Relaxed structures from a DFT study of Al(CH3)Cl2 adsorbed on Al/Ir-terminated IrAl(110)

They can include metastable forms and reference structures, such as a clean host or a free molecule. Learned potentials proposed many of the starting structures, and made any amorphous part.

A slab (Al33CCl2H3Ir32), relaxed in rev-vdW-DF2 with the first 32 atoms held:
71
Lattice="10.4141 0 0 -3.4714 9.8185 0 0 0 25" pbc="T T F"
Ir 0.868 1.227 6
Al 3.471 1.227 6
Ir 6.075 1.227 6
Al 8.678 1.227 6
Al 0 3.682 6
Ir 2.603 3.682 6
Al 5.207 3.682 6
Ir 7.81 3.682 6
Ir -0.868 6.136 6
Al 1.736 6.136 6
Ir 4.339 6.136 6
Al 6.943 6.136 6
Al -1.736 8.591 6
Ir 0.868 8.591 6
Al 3.471 8.591 6
Ir 6.075 8.591 6
Al 0 0 8.126
Ir 2.603 0 8.126
Al 5.207 0 8.126
Ir 7.81 0 8.126
Ir -0.868 2.455 8.126
Al 1.736 2.455 8.126
Ir 4.339 2.455 8.126
Al 6.943 2.455 8.126
Al -1.736 4.909 8.126
Ir 0.868 4.909 8.126
Al 3.471 4.909 8.126
Ir 6.075 4.909 8.126
Ir -2.603 7.364 8.126
Al 0 7.364 8.126
Ir 2.603 7.364 8.126
Al 5.207 7.364 8.126
Ir 6.089 1.204 10.207
Ir 0.842 1.253 10.202
Ir 2.601 3.685 10.198
Ir 7.812 3.686 10.207
Ir -0.868 6.147 10.193
Ir 4.368 6.119 10.221
Ir 0.87 8.587 10.191
Ir 6.043 8.61 10.225
Al 3.451 1.214 10.251
Al 8.674 1.222 10.289
Al 0.013 3.704 10.272
Al 5.2 3.674 10.276
Al 1.741 6.136 10.264
Al 6.946 6.143 10.292
Al -1.741 8.606 10.268
Al 3.466 8.575 10.306
Ir 4.296 2.401 12.247
Ir 2.599 0.006 12.279
Ir 9.523 2.471 12.336
Ir 0.882 4.938 12.283
Ir 6.006 4.927 12.33
Ir 2.571 7.331 12.285
Ir -2.589 7.393 12.277
Al 6.898 2.467 12.358
Al -1.702 4.946 12.423
Ir 4.359 9.816 12.38
Al 0.047 0.038 12.503
Al 1.697 2.451 12.549
Al 3.439 4.88 12.525
Al 5.195 7.361 12.498
Al 1.698 9.772 12.489
Al -0.007 7.387 12.568
Cl 6.768 3.965 14.627
Al 8.825 2.465 14.665
Cl 7.711 0.433 14.896
H -0.449 3.996 16.348
C -0.828 2.963 16.39
H 0.017 2.302 16.641
H 8.846 2.897 17.201

A slab (Al33CCl2H3Ir32), relaxed in rev-vdW-DF2 with the first 32 atoms held:
71
Lattice="10.4141 0 0 -3.4714 9.8185 0 0 0 25" pbc="T T F"
Ir 0.868 1.227 6
Al 3.471 1.227 6
Ir 6.075 1.227 6
Al 8.678 1.227 6
Al 0 3.682 6
Ir 2.603 3.682 6
Al 5.207 3.682 6
Ir 7.81 3.682 6
Ir -0.868 6.136 6
Al 1.736 6.136 6
Ir 4.339 6.136 6
Al 6.943 6.136 6
Al -1.736 8.591 6
Ir 0.868 8.591 6
Al 3.471 8.591 6
Ir 6.075 8.591 6
Al 0 0 8.126
Ir 2.603 0 8.126
Al 5.207 0 8.126
Ir 7.81 0 8.126
Ir -0.868 2.455 8.126
Al 1.736 2.455 8.126
Ir 4.339 2.455 8.126
Al 6.943 2.455 8.126
Al -1.736 4.909 8.126
Ir 0.868 4.909 8.126
Al 3.471 4.909 8.126
Ir 6.075 4.909 8.126
Ir -2.603 7.364 8.126
Al 0 7.364 8.126
Ir 2.603 7.364 8.126
Al 5.207 7.364 8.126
Ir 0.846 1.242 10.215
Ir 6.087 1.217 10.209
Ir 2.598 3.69 10.188
Ir 7.835 3.665 10.221
Ir -0.864 6.138 10.197
Ir 4.336 6.137 10.194
Ir 0.864 8.589 10.2
Ir 6.053 8.6 10.194
Al 3.471 1.223 10.252
Al 8.67 1.237 10.305
Al 0 3.692 10.297
Al 5.22 3.677 10.276
Al 1.737 6.143 10.261
Al 6.946 6.14 10.256
Al -1.74 8.591 10.273
Al 3.458 8.58 10.274
Ir 4.313 2.444 12.25
Ir 2.59 0.027 12.267
Ir 6.083 4.941 12.261
Ir 0.891 4.952 12.276
Ir 2.59 7.355 12.28
Ir 7.799 7.352 12.27
Ir 7.811 0.018 12.351
Al 1.738 2.483 12.448
Ir 9.484 2.499 12.36
Al 6.942 9.767 12.446
Al -1.734 4.939 12.509
Al 3.491 4.916 12.507
Al -0.021 7.393 12.531
Al 5.196 7.392 12.532
Al 1.738 9.817 12.505
Al 6.856 2.48 12.74
Al 8.081 0.56 14.745
Cl -0.455 1.971 14.795
Cl 6.635 2.304 15.164
H 5.514 8.458 16.171
C 4.695 9.186 16.288
H 3.753 8.62 16.377
H 4.856 9.739 17.226

A slab (Al33CCl2H3Ir32), relaxed in rev-vdW-DF2 with the first 32 atoms held:
71
Lattice="10.4141 0 0 -3.4714 9.8185 0 0 0 25" pbc="T T F"
Ir 0.868 1.227 6
Al 3.471 1.227 6
Ir 6.075 1.227 6
Al 8.678 1.227 6
Al 0 3.682 6
Ir 2.603 3.682 6
Al 5.207 3.682 6
Ir 7.81 3.682 6
Ir -0.868 6.136 6
Al 1.736 6.136 6
Ir 4.339 6.136 6
Al 6.943 6.136 6
Al -1.736 8.591 6
Ir 0.868 8.591 6
Al 3.471 8.591 6
Ir 6.075 8.591 6
Al 0 0 8.126
Ir 2.603 0 8.126
Al 5.207 0 8.126
Ir 7.81 0 8.126
Ir -0.868 2.455 8.126
Al 1.736 2.455 8.126
Ir 4.339 2.455 8.126
Al 6.943 2.455 8.126
Al -1.736 4.909 8.126
Ir 0.868 4.909 8.126
Al 3.471 4.909 8.126
Ir 6.075 4.909 8.126
Ir -2.603 7.364 8.126
Al 0 7.364 8.126
Ir 2.603 7.364 8.126
Al 5.207 7.364 8.126
Ir 0.868 1.216 10.193
Ir 6.047 1.245 10.22
Ir 2.602 3.678 10.208
Ir 7.813 3.679 10.198
Ir -0.842 6.111 10.202
Ir 4.325 6.16 10.208
Ir 0.9 8.572 10.225
Ir 6.073 8.595 10.191
Al 3.469 1.22 10.292
Al 8.673 1.228 10.264
Al -0.013 3.66 10.272
Al 5.214 3.69 10.274
Al 1.74 6.141 10.289
Al 6.964 6.15 10.251
Al -1.73 8.576 10.268
Al 3.477 8.607 10.306
Ir 6.12 4.961 12.246
Ir 7.843 0.032 12.285
Ir 4.411 2.438 12.329
Ir 9.532 2.425 12.283
Ir 0.891 4.892 12.337
Ir -2.598 7.359 12.279
Ir -0.882 9.788 12.278
Al 1.703 2.417 12.421
Al 3.517 4.897 12.361
Ir 2.587 7.365 12.38
Al 5.219 0.002 12.497
Al 6.977 2.483 12.525
Al -1.696 4.913 12.549
Al -0.045 7.325 12.502
Al 5.246 7.41 12.488
Al -3.464 9.796 12.569
Cl 3.663 3.432 14.623
Al 1.587 4.907 14.666
Cl 2.694 6.942 14.898
H 0.447 3.379 16.352
C 0.833 4.409 16.393
H -0.006 5.075 16.649
H 1.578 4.471 17.2

A slab (Al33CCl2H3Ir32), relaxed in rev-vdW-DF2 with the first 32 atoms held:
71
Lattice="10.4141 0 0 -3.4714 9.8185 0 0 0 25" pbc="T T F"
Ir 0.868 1.227 6
Al 3.471 1.227 6
Ir 6.075 1.227 6
Al 8.678 1.227 6
Al 0 3.682 6
Ir 2.603 3.682 6
Al 5.207 3.682 6
Ir 7.81 3.682 6
Ir -0.868 6.136 6
Al 1.736 6.136 6
Ir 4.339 6.136 6
Al 6.943 6.136 6
Al -1.736 8.591 6
Ir 0.868 8.591 6
Al 3.471 8.591 6
Ir 6.075 8.591 6
Al 0 0 8.126
Ir 2.603 0 8.126
Al 5.207 0 8.126
Ir 7.81 0 8.126
Ir -0.868 2.455 8.126
Al 1.736 2.455 8.126
Ir 4.339 2.455 8.126
Al 6.943 2.455 8.126
Al -1.736 4.909 8.126
Ir 0.868 4.909 8.126
Al 3.471 4.909 8.126
Ir 6.075 4.909 8.126
Ir -2.603 7.364 8.126
Al 0 7.364 8.126
Ir 2.603 7.364 8.126
Al 5.207 7.364 8.126
Ir 0.867 1.224 10.2
Ir 6.084 1.225 10.188
Ir 2.589 3.69 10.209
Ir 7.813 3.679 10.194
Ir -0.852 6.119 10.195
Ir 4.315 6.154 10.221
Ir 0.889 8.575 10.215
Ir 6.075 8.595 10.197
Al 3.467 1.226 10.252
Al 8.684 1.231 10.261
Al -0.006 3.666 10.274
Al 5.198 3.693 10.275
Al 1.748 6.132 10.305
Al 6.945 6.141 10.256
Al -1.735 8.587 10.273
Al 3.481 8.595 10.296
Ir 4.338 2.427 12.249
Ir 7.844 0.036 12.276
Ir 9.543 2.439 12.28
Ir 6.103 4.928 12.261
Ir 7.803 7.349 12.27
Ir -0.838 9.815 12.267
Al 5.234 0.011 12.448
Ir 0.885 4.915 12.352
Al -0.048 7.346 12.446
Ir 2.667 7.32 12.36
Al 1.734 2.456 12.505
Al 6.942 2.476 12.507
Al -1.705 4.909 12.533
Al 5.235 7.376 12.509
Al -3.436 9.809 12.531
Al 3.525 4.836 12.74
Al 1.309 5.355 14.745
Cl 2.014 7.595 14.795
Cl 3.436 4.572 15.163
H -0.786 5.597 16.191
C 0.16 5.041 16.292
H -0.087 3.97 16.366
H 0.643 5.351 17.23

A slab (Al33CCl2H3Ir32), relaxed in rev-vdW-DF2 with the first 32 atoms held:
71
Lattice="10.4141 0 0 -3.4714 9.8185 0 0 0 25" pbc="T T F"
Ir 0.868 1.227 6
Al 3.471 1.227 6
Ir 6.075 1.227 6
Al 8.678 1.227 6
Al 0 3.682 6
Ir 2.603 3.682 6
Al 5.207 3.682 6
Ir 7.81 3.682 6
Ir -0.868 6.136 6
Al 1.736 6.136 6
Ir 4.339 6.136 6
Al 6.943 6.136 6
Al -1.736 8.591 6
Ir 0.868 8.591 6
Al 3.471 8.591 6
Ir 6.075 8.591 6
Al 0 0 8.126
Ir 2.603 0 8.126
Al 5.207 0 8.126
Ir 7.81 0 8.126
Ir -0.868 2.455 8.126
Al 1.736 2.455 8.126
Ir 4.339 2.455 8.126
Al 6.943 2.455 8.126
Al -1.736 4.909 8.126
Ir 0.868 4.909 8.126
Al 3.471 4.909 8.126
Ir 6.075 4.909 8.126
Ir -2.603 7.364 8.126
Al 0 7.364 8.126
Ir 2.603 7.364 8.126
Al 5.207 7.364 8.126
Ir 0.905 1.192 10.24
Ir 6.066 1.233 10.19
Ir 2.608 3.675 10.196
Ir 7.809 3.683 10.193
Ir -0.88 6.145 10.199
Ir 4.339 6.135 10.197
Ir 0.83 8.616 10.223
Ir 6.088 8.587 10.21
Al 3.471 1.231 10.302
Al 8.685 1.227 10.272
Al 0.003 3.685 10.254
Al 5.214 3.694 10.263
Al 1.736 6.137 10.27
Al 6.933 6.127 10.255
Al -1.738 8.596 10.323
Al 3.473 8.589 10.252
Ir -0.862 2.491 12.258
Ir 4.366 2.5 12.267
Ir 0.867 4.894 12.267
Ir 6.088 4.926 12.276
Ir -2.605 7.368 12.33
Ir 2.618 7.377 12.263
Ir 4.316 9.81 12.255
Ir 2.635 0.039 12.531
Al 5.231 0.001 12.451
Al 1.726 2.473 12.475
Al 6.966 2.467 12.505
Al 3.47 4.938 12.522
Al 0.038 7.315 12.455
Al 5.218 7.373 12.542
Al 10.332 0.049 12.628
Al -1.729 4.935 12.567
Al -1.932 8.418 14.45
C 3.177 0.413 14.658
H 3.544 1.451 14.689
H 0.508 9.585 15.04
Cl 6.775 9.632 15.226
H 2.364 0.42 15.412
Cl -0.985 7.267 15.973
